Relaxed structures: P41212 SiO2(100) on P4mm BaTiO3(110)

2 cells of SiO2(100) on 3 of BaTiO3(110), with [001] along [1-11]; the film is strained by +1.3% and −0.9% in the plane and −0.1% along its normal. The learned potential PET-MAD placed the film on the substrate, for up to three pairs of terminations. DFT then relaxed up to 6 Å on each side of the interface, with the rest of the substrate held and the rest of the film rigid, and the same atoms of each slab alone.

The interface (21 Ba, 127 O, 32 Si and 21 Ti atoms), relaxed in r2SCAN+rVV10:
201
Lattice="4.0379 5.6231 0 -8.0758 5.6231 0 0 0 51.84" pbc="T T F"
O -6.103 7.019 6.54
O -2.065 7.019 6.54
O 1.973 7.019 6.54
Ba -4.04 5.618 7.562
Ba -0.002 5.618 7.562
Ba -4.04 11.241 7.562
O -4.111 2.929 7.723
O -0.074 2.929 7.723
O -4.111 8.552 7.723
Ti -1.979 2.592 7.804
Ti -6.017 8.215 7.804
Ti -1.979 8.215 7.804
O -6.12 4.353 9.047
O -2.082 4.353 9.047
O 1.956 4.353 9.047
O -2.053 1.456 9.211
O -6.091 7.079 9.211
O -2.053 7.079 9.211
Ti -5.972 5.542 10.517
Ti -1.935 5.542 10.517
Ti 2.103 5.542 10.517
O -4.129 5.612 10.515
O -0.091 5.612 10.515
O 3.947 5.612 10.515
Ba 0.016 2.79 10.56
Ba -4.022 8.413 10.56
Ba 0.016 8.413 10.56
O -2.063 4.217 11.943
O 1.974 4.217 11.943
O -6.101 7.029 11.943
O -2.063 7.029 11.943
O 1.974 7.029 11.943
O -2.063 9.841 11.943
Ti -1.951 2.812 13.349
O -0.085 2.812 13.349
Ba -8.063 5.623 13.349
Ba -4.025 5.623 13.349
Ba 0.013 5.623 13.349
Ti -5.989 8.435 13.349
O -4.123 8.435 13.349
Ti -1.951 8.435 13.349
O -0.085 8.435 13.349
O -2.063 4.217 14.754
O 1.974 4.217 14.754
O -6.101 7.029 14.754
O -2.063 7.029 14.754
O 1.974 7.029 14.754
O -2.063 9.841 14.754
Ba -4.025 2.812 16.16
Ba 0.013 2.812 16.16
Ti -5.989 5.623 16.16
O -4.123 5.623 16.16
Ti -1.951 5.623 16.16
O -0.085 5.623 16.16
Ti 2.087 5.623 16.16
O 3.953 5.623 16.16
Ba -4.025 8.435 16.16
O -2.063 4.217 17.566
O 1.974 4.217 17.566
O -6.101 7.029 17.566
O -2.063 7.029 17.566
O 1.974 7.029 17.566
O -2.063 9.841 17.566
Ti -1.951 2.812 18.972
O -0.085 2.812 18.972
Ba -8.063 5.623 18.972
Ba -4.025 5.623 18.972
Ba 0.013 5.623 18.972
Ti -5.989 8.435 18.972
O -4.123 8.435 18.972
Ti -1.951 8.435 18.972
O -0.085 8.435 18.972
O -2.07 9.862 20.35
O -2.056 4.191 20.381
O 1.973 4.234 20.433
O -2.055 7.035 20.351
O 1.972 7.014 20.398
O -6.12 7.078 20.366
Ba -4.02 2.819 21.794
Ba 0 2.835 21.758
Ti -5.965 5.537 21.767
O -4.125 5.638 21.774
O -0.082 5.63 21.814
O 3.921 5.634 21.819
Ti -1.93 5.661 21.82
Ti 2.077 5.652 21.776
Ba -4.014 8.429 21.758
O -6.12 4.281 23.089
O -2.085 7.044 23.09
O -2.048 1.444 23.189
O -6.121 7.026 23.237
O -2.073 4.269 23.252
O 1.928 4.291 23.366
Ti -6.01 8.362 24.441
Ti -1.948 2.806 24.514
O -0.102 2.869 24.542
O -0.031 8.407 24.516
O -4.207 8.479 24.549
Ti -1.895 8.32 24.643
Ba -4 11.215 24.614
Ba -3.989 5.643 24.731
Ba -0.066 5.619 24.891
O -6.079 4.265 25.819
O -2.055 7.034 25.763
O 2.062 6.888 25.875
O -2.091 4.12 26.134
O -6.22 7.476 26.189
Si -5.802 4.36 27.397
Si -1.776 1.469 27.458
Si -2.732 4.09 27.619
O -4.226 4.756 27.591
Si -6.791 7.164 27.667
O -0.272 1.98 27.795
O -6.743 5.56 27.94
O -2.848 2.526 28.056
O 1.967 5.64 28.13
O -2.143 8.615 28.143
O -1.888 4.838 28.78
O -5.971 7.858 28.861
Si 1.898 5.331 29.722
Si -2.15 8.156 29.682
O -1.065 7.001 29.949
O 3.038 4.265 30.116
O 0.411 4.808 30.088
Si -1.103 5.392 30.073
O -3.63 7.636 30.09
Si -5.11 8.277 30.149
O 2.25 6.691 30.509
O -1.743 9.469 30.523
O -1.771 5.067 31.507
O -5.779 7.892 31.558
Si -1.706 1.516 32.048
Si -5.744 4.327 32.048
O -2.708 2.761 32.248
O -6.746 5.573 32.248
O -0.21 2.026 32.388
O -4.248 4.838 32.388
Si -2.725 4.338 32.582
Si -6.763 7.149 32.582
O 1.864 5.916 32.992
O -2.174 8.728 32.992
O -2.258 4.584 34.105
O -6.296 7.395 34.105
Si 1.771 5.42 34.522
Si -2.267 8.232 34.522
O 2.773 4.175 34.722
O -1.265 6.987 34.722
O 0.275 4.909 34.861
O -3.763 7.72 34.861
Si -1.248 5.409 35.055
Si -5.285 8.221 35.055
O 2.238 6.643 35.465
O -1.8 9.454 35.465
O -1.715 5.165 36.579
O -5.753 7.977 36.579
Si -1.706 1.516 36.995
Si -5.744 4.327 36.995
O -2.708 2.761 37.194
O -6.746 5.573 37.194
O -0.21 2.026 37.334
O -4.248 4.838 37.334
Si -2.725 4.338 37.528
Si -6.763 7.149 37.528
O 1.864 5.916 37.938
O -2.174 8.728 37.938
O -2.258 4.584 39.052
O -6.296 7.395 39.052
Si 1.771 5.42 39.468
Si -2.267 8.232 39.468
O 2.773 4.175 39.669
O -1.265 6.987 39.669
O 0.275 4.909 39.807
O -3.763 7.72 39.807
Si -1.248 5.409 40.002
Si -5.285 8.221 40.002
O 2.238 6.643 40.411
O -1.8 9.454 40.411
O -1.676 5.135 41.543
O -5.714 7.947 41.543
Si -1.688 1.476 41.954
Si -5.726 4.288 41.954
O -0.19 2.035 42.215
O -2.69 2.727 42.205
O -4.227 4.847 42.215
O -6.728 5.539 42.205
Si -2.74 4.309 42.45
Si -6.778 7.121 42.45
O 1.969 5.821 42.849
O -2.069 8.632 42.849
O -2.27 4.704 43.978
O -6.308 7.516 43.978
Si -1.081 5.617 44.453
Si 1.875 5.702 44.506
Si -5.119 8.429 44.453
Si -2.162 8.513 44.506
O 0.327 4.98 44.645
O -3.711 7.792 44.645
O 2.762 4.302 44.819
O -1.276 7.114 44.819
O -1.847 1.336 45.302
O -5.885 4.147 45.302

The strained slab of P41212 SiO2(100) alone (64 O and 32 Si atoms), relaxed in r2SCAN+rVV10:
96
Lattice="4.0379 5.6231 0 -8.0758 5.6231 0 0 0 32" pbc="T T F"
O -5.762 7.968 6.804
O -2.288 3.115 6.922
O -6.862 5.52 7.487
Si -6.67 7.222 7.771
Si -5.844 4.437 7.899
O -4.292 4.668 7.863
Si -1.723 1.999 8.045
O -0.144 2.055 8.044
O 1.802 6.085 8.126
Si -2.801 4.076 8.151
O -2.233 8.565 8.19
O -1.976 5.332 8.726
O -2.518 2.888 9.244
O -6.093 7.061 9.335
O 2.791 4.017 9.625
Si 1.837 5.318 9.568
Si -2.223 8.136 9.78
O 0.337 4.855 9.978
Si -1.113 5.527 10.101
O -1.029 7.145 10.166
O -3.669 7.624 10.206
Si -5.226 8.113 10.168
O -1.828 9.561 10.465
O 2.385 6.444 10.59
O -1.79 5.081 11.491
O -5.749 8.05 11.696
Si -1.701 1.517 12.043
Si -5.739 4.328 12.043
O -2.703 2.762 12.243
O -6.74 5.574 12.243
O -0.205 2.028 12.383
O -4.243 4.839 12.383
Si -2.72 4.339 12.577
Si -6.757 7.15 12.577
O 1.87 5.917 12.986
O -2.168 8.729 12.986
O -2.252 4.585 14.1
O -6.29 7.396 14.1
Si 1.776 5.421 14.517
Si -2.262 8.233 14.517
O 2.779 4.176 14.717
O -1.259 6.988 14.717
O 0.28 4.91 14.856
O -3.758 7.721 14.856
Si -1.242 5.411 15.05
Si -5.28 8.222 15.05
O 2.243 6.644 15.459
O -1.794 9.456 15.459
O -1.71 5.167 16.574
O -5.748 7.978 16.574
Si -1.701 1.517 16.99
Si -5.739 4.328 16.99
O -2.703 2.762 17.189
O -6.74 5.574 17.189
O -0.205 2.028 17.329
O -4.243 4.839 17.329
Si -2.72 4.339 17.523
Si -6.757 7.15 17.523
O 1.87 5.917 17.933
O -2.168 8.729 17.933
O -2.252 4.585 19.047
O -6.29 7.396 19.047
Si 1.776 5.421 19.463
Si -2.262 8.233 19.463
O 2.779 4.176 19.664
O -1.259 6.988 19.664
O 0.28 4.91 19.802
O -3.758 7.721 19.802
Si -1.242 5.411 19.997
Si -5.28 8.222 19.997
O 2.243 6.644 20.406
O -1.794 9.456 20.406
O -1.671 5.137 21.538
O -5.709 7.948 21.538
Si -1.683 1.478 21.949
Si -5.721 4.289 21.949
O -0.184 2.036 22.21
O -2.684 2.728 22.199
O -4.222 4.848 22.21
O -6.722 5.54 22.199
Si -2.734 4.311 22.445
Si -6.772 7.122 22.445
O 1.975 5.822 22.844
O -2.063 8.633 22.844
O -2.265 4.705 23.973
O -6.303 7.517 23.973
Si -1.075 5.618 24.447
Si -5.113 8.43 24.447
Si 1.881 5.703 24.501
Si -2.157 8.514 24.501
O 0.333 4.981 24.64
O -3.705 7.793 24.64
O 2.768 4.304 24.814
O -1.27 7.115 24.814
O -1.841 1.337 25.297
O -5.879 4.149 25.297

The interface (21 Ba, 127 O, 32 Si and 21 Ti atoms), relaxed in r2SCAN+rVV10:
201
Lattice="4.0379 5.6231 0 -8.0758 5.6231 0 0 0 53.76" pbc="T T F"
O -6.103 7.019 6.87
O -2.065 7.019 6.87
O 1.973 7.019 6.87
Ba -4.04 5.618 7.891
Ba -0.002 5.618 7.891
Ba -4.04 11.241 7.891
Ti -1.979 2.592 8.134
O -4.111 2.929 8.053
O -0.074 2.929 8.053
Ti -6.017 8.215 8.134
Ti -1.979 8.215 8.134
O -4.111 8.552 8.053
O -6.12 4.353 9.377
O -2.082 4.353 9.377
O 1.956 4.353 9.377
O -2.053 1.456 9.54
O -6.091 7.079 9.54
O -2.053 7.079 9.54
Ti -5.972 5.542 10.846
Ti -1.935 5.542 10.846
Ti 2.103 5.542 10.846
O -4.129 5.612 10.844
O -0.091 5.612 10.844
O 3.947 5.612 10.844
Ba 0.016 2.79 10.89
Ba -4.022 8.413 10.89
Ba 0.016 8.413 10.89
O -2.063 4.217 12.272
O 1.974 4.217 12.272
O -6.101 7.029 12.272
O -2.063 7.029 12.272
O 1.974 7.029 12.272
O -2.063 9.841 12.272
Ti -1.951 2.812 13.678
O -0.085 2.812 13.678
Ba -8.063 5.623 13.678
Ba -4.025 5.623 13.678
Ba 0.013 5.623 13.678
Ti -5.989 8.435 13.678
O -4.123 8.435 13.678
Ti -1.951 8.435 13.678
O -0.085 8.435 13.678
O -2.063 4.217 15.084
O 1.974 4.217 15.084
O -6.101 7.029 15.084
O -2.063 7.029 15.084
O 1.974 7.029 15.084
O -2.063 9.841 15.084
Ba -4.025 2.812 16.489
Ba 0.013 2.812 16.489
Ti -5.989 5.623 16.489
O -4.123 5.623 16.489
Ti -1.951 5.623 16.489
O -0.085 5.623 16.489
Ti 2.087 5.623 16.489
O 3.953 5.623 16.489
Ba -4.025 8.435 16.489
O -2.063 4.217 17.895
O 1.974 4.217 17.895
O -6.101 7.029 17.895
O -2.063 7.029 17.895
O 1.974 7.029 17.895
O -2.063 9.841 17.895
Ti -1.951 2.812 19.301
O -0.085 2.812 19.301
Ba -8.063 5.623 19.301
Ba -4.025 5.623 19.301
Ba 0.013 5.623 19.301
Ti -5.989 8.435 19.301
O -4.123 8.435 19.301
Ti -1.951 8.435 19.301
O -0.085 8.435 19.301
O -2.067 4.19 20.708
O 1.966 4.234 20.721
O -2.053 7.009 20.676
O 1.962 7.024 20.748
O -6.107 7.067 20.705
O -2.06 9.843 20.693
Ba 0.034 2.799 22.102
Ti -5.943 5.565 22.133
O -4.11 5.616 22.1
O -0.102 5.609 22.139
Ti 2.08 5.604 22.115
O 3.924 5.628 22.123
Ti -1.951 5.675 22.08
Ba -4.042 8.427 22.113
Ba 0.003 8.431 22.106
O -6.098 4.27 23.439
O -2.118 7.006 23.394
O 1.945 4.177 23.535
O -2.074 4.218 23.576
O 1.969 6.954 23.631
O -6.087 7.057 23.612
Ti -1.988 2.857 24.768
O -0.04 8.333 24.815
O -0.159 2.79 24.944
Ba -7.932 5.594 24.862
Ti -1.912 8.231 24.946
O -4.184 8.412 24.895
Ti -5.964 8.463 24.909
Ba -0.076 5.567 25.088
Ba -4.077 5.619 25.215
O -2.038 6.932 26.063
O 2.122 4.687 26.188
O -2.081 9.67 26.245
O -2.226 3.934 26.453
O -6.214 7.118 26.55
O 1.722 7.15 27.213
Si 2.319 5.629 27.471
Si -2.695 3.068 27.731
O -0.143 0.235 27.779
Si -1.734 9.325 27.785
Si -6.694 6.463 27.949
O -4.289 3.091 27.965
O -5.783 5.194 28.445
O -2.765 8.279 28.47
O 1.4 4.96 28.593
O -2.066 3.57 29.149
O -6.671 7.439 29.246
O -1.832 6.154 29.865
Si -2.729 7.512 29.897
Si 1.391 4.735 30.171
Si -1.632 4.605 30.334
O -4.227 7.049 30.29
Si -5.677 7.708 30.499
O 2.537 3.69 30.607
O -0.075 4.283 30.631
O 1.79 6.136 30.835
O -2.178 8.643 30.916
O -2.345 4.425 31.781
O -6.265 7.23 31.913
Si 1.844 6.477 32.394
Si -2.194 9.289 32.394
O 0.842 7.723 32.594
O -3.196 10.534 32.594
O -0.698 1.365 32.733
O -4.736 4.176 32.733
Si -3.213 3.676 32.928
Si -7.25 6.488 32.928
O 1.377 5.254 33.337
O -2.661 8.066 33.337
O -2.745 3.922 34.451
O -6.783 6.734 34.451
Si 1.283 4.758 34.867
Si -2.755 7.57 34.867
O 2.286 3.513 35.068
O -1.752 6.325 35.068
O -0.213 4.247 35.206
O -4.251 7.059 35.206
Si -1.735 4.748 35.401
Si -5.773 7.559 35.401
O 1.75 5.981 35.81
O -2.288 8.793 35.81
O -2.203 4.504 36.925
O -6.241 7.315 36.925
Si 1.844 6.477 37.34
Si -2.194 9.289 37.34
O 0.842 7.723 37.54
O -3.196 10.534 37.54
O -0.698 1.365 37.68
O -4.736 4.176 37.68
Si -3.213 3.676 37.874
Si -7.25 6.488 37.874
O 1.377 5.254 38.284
O -2.661 8.066 38.284
O -2.745 3.922 39.397
O -6.783 6.734 39.397
Si 1.283 4.758 39.814
Si -2.755 7.57 39.814
O 2.286 3.513 40.015
O -1.752 6.325 40.015
O -0.213 4.247 40.153
O -4.251 7.059 40.153
Si -1.735 4.748 40.347
Si -5.773 7.559 40.347
O 1.75 5.981 40.757
O -2.288 8.793 40.757
O -2.18 4.549 41.893
O -6.217 7.361 41.893
Si 1.862 6.605 42.225
Si -2.175 9.417 42.225
O 0.794 7.789 42.369
O -3.244 10.6 42.369
O -0.686 1.499 42.524
O -4.724 4.311 42.524
Si -3.236 3.724 42.809
Si -7.274 6.536 42.809
O 1.476 5.45 43.316
O -2.562 8.262 43.316
O -2.863 3.871 44.349
Si 1.148 4.282 44.303
O -6.901 6.683 44.349
Si -2.89 7.094 44.303
O 2.332 3.359 44.705
O -0.309 4.019 44.733
O -1.706 6.17 44.705
O -4.347 6.831 44.733
Si -1.783 4.575 45.385
Si -5.821 7.387 45.385
O -1.932 4.506 46.887
O -5.969 7.318 46.887

The strained slab of P41212 SiO2(100) alone (64 O and 32 Si atoms), relaxed in r2SCAN+rVV10:
96
Lattice="4.0379 5.6231 0 -8.0758 5.6231 0 0 0 34.56" pbc="T T F"
O 1.892 5.753 6.785
O -6.65 5.267 8.189
Si 1.856 6.102 8.254
O 0.778 7.436 8.63
O -0.803 1.029 9.042
Si -2.254 9.759 9.315
Si -3.385 3.108 9.442
O -4.641 4.051 9.423
O 1.279 5.016 9.369
Si -7.397 6.209 9.359
O -2.721 8.207 9.362
O -6.588 7.452 10.003
O -2.244 3.611 10.377
O -7.085 4.997 10.476
O -1.794 6.171 10.812
Si -2.76 7.47 10.822
Si 1.404 4.773 10.929
O -4.25 7.012 11.207
Si -5.71 7.715 11.338
O 2.522 3.693 11.383
Si -1.568 4.689 11.407
O -0.035 4.28 11.517
O 1.771 6.134 11.722
O -2.137 8.568 11.836
O -2.267 4.535 12.843
O -6.318 7.245 12.756
Si 1.845 6.471 13.29
Si -2.193 9.283 13.29
O 0.843 7.717 13.49
O -3.195 10.528 13.49
O -0.698 1.359 13.63
O -4.736 4.171 13.63
Si -3.212 3.67 13.824
Si -7.25 6.482 13.824
O 1.377 5.249 14.233
O -2.661 8.06 14.233
O -2.745 3.916 15.347
O -6.783 6.728 15.347
Si 1.284 4.753 15.764
Si -2.755 7.564 15.764
O 2.286 3.508 15.964
O -1.752 6.319 15.964
O -0.212 4.241 16.103
O -4.25 7.053 16.103
Si -1.735 4.742 16.297
Si -5.772 7.554 16.297
O 1.751 5.975 16.706
O -2.287 8.787 16.706
O -2.202 4.498 17.821
O -6.24 7.31 17.821
Si 1.845 6.471 18.237
Si -2.193 9.283 18.237
O 0.843 7.717 18.436
O -3.195 10.528 18.436
O -0.698 1.359 18.576
O -4.736 4.171 18.576
Si -3.212 3.67 18.77
Si -7.25 6.482 18.77
O 1.377 5.249 19.18
O -2.661 8.06 19.18
O -2.745 3.916 20.294
O -6.783 6.728 20.294
Si 1.284 4.753 20.71
Si -2.755 7.564 20.71
O 2.286 3.508 20.911
O -1.752 6.319 20.911
O -0.212 4.241 21.049
O -4.25 7.053 21.049
Si -1.735 4.742 21.244
Si -5.772 7.554 21.244
O 1.751 5.975 21.653
O -2.287 8.787 21.653
O -2.179 4.543 22.79
O -6.217 7.355 22.79
Si 1.863 6.6 23.121
Si -2.175 9.411 23.121
O 0.794 7.783 23.265
O -3.244 10.594 23.265
O -0.686 1.494 23.421
O -4.724 4.305 23.421
Si -3.236 3.718 23.705
Si -7.274 6.53 23.705
O 1.476 5.445 24.212
O -2.562 8.256 24.212
O -2.862 3.865 25.245
Si 1.149 4.277 25.199
O -6.9 6.677 25.245
Si -2.889 7.088 25.199
O 2.333 3.353 25.601
O -0.309 4.014 25.629
O -1.705 6.165 25.601
O -4.347 6.825 25.629
Si -1.783 4.57 26.281
Si -5.821 7.381 26.281
O -1.931 4.501 27.783
O -5.969 7.312 27.783
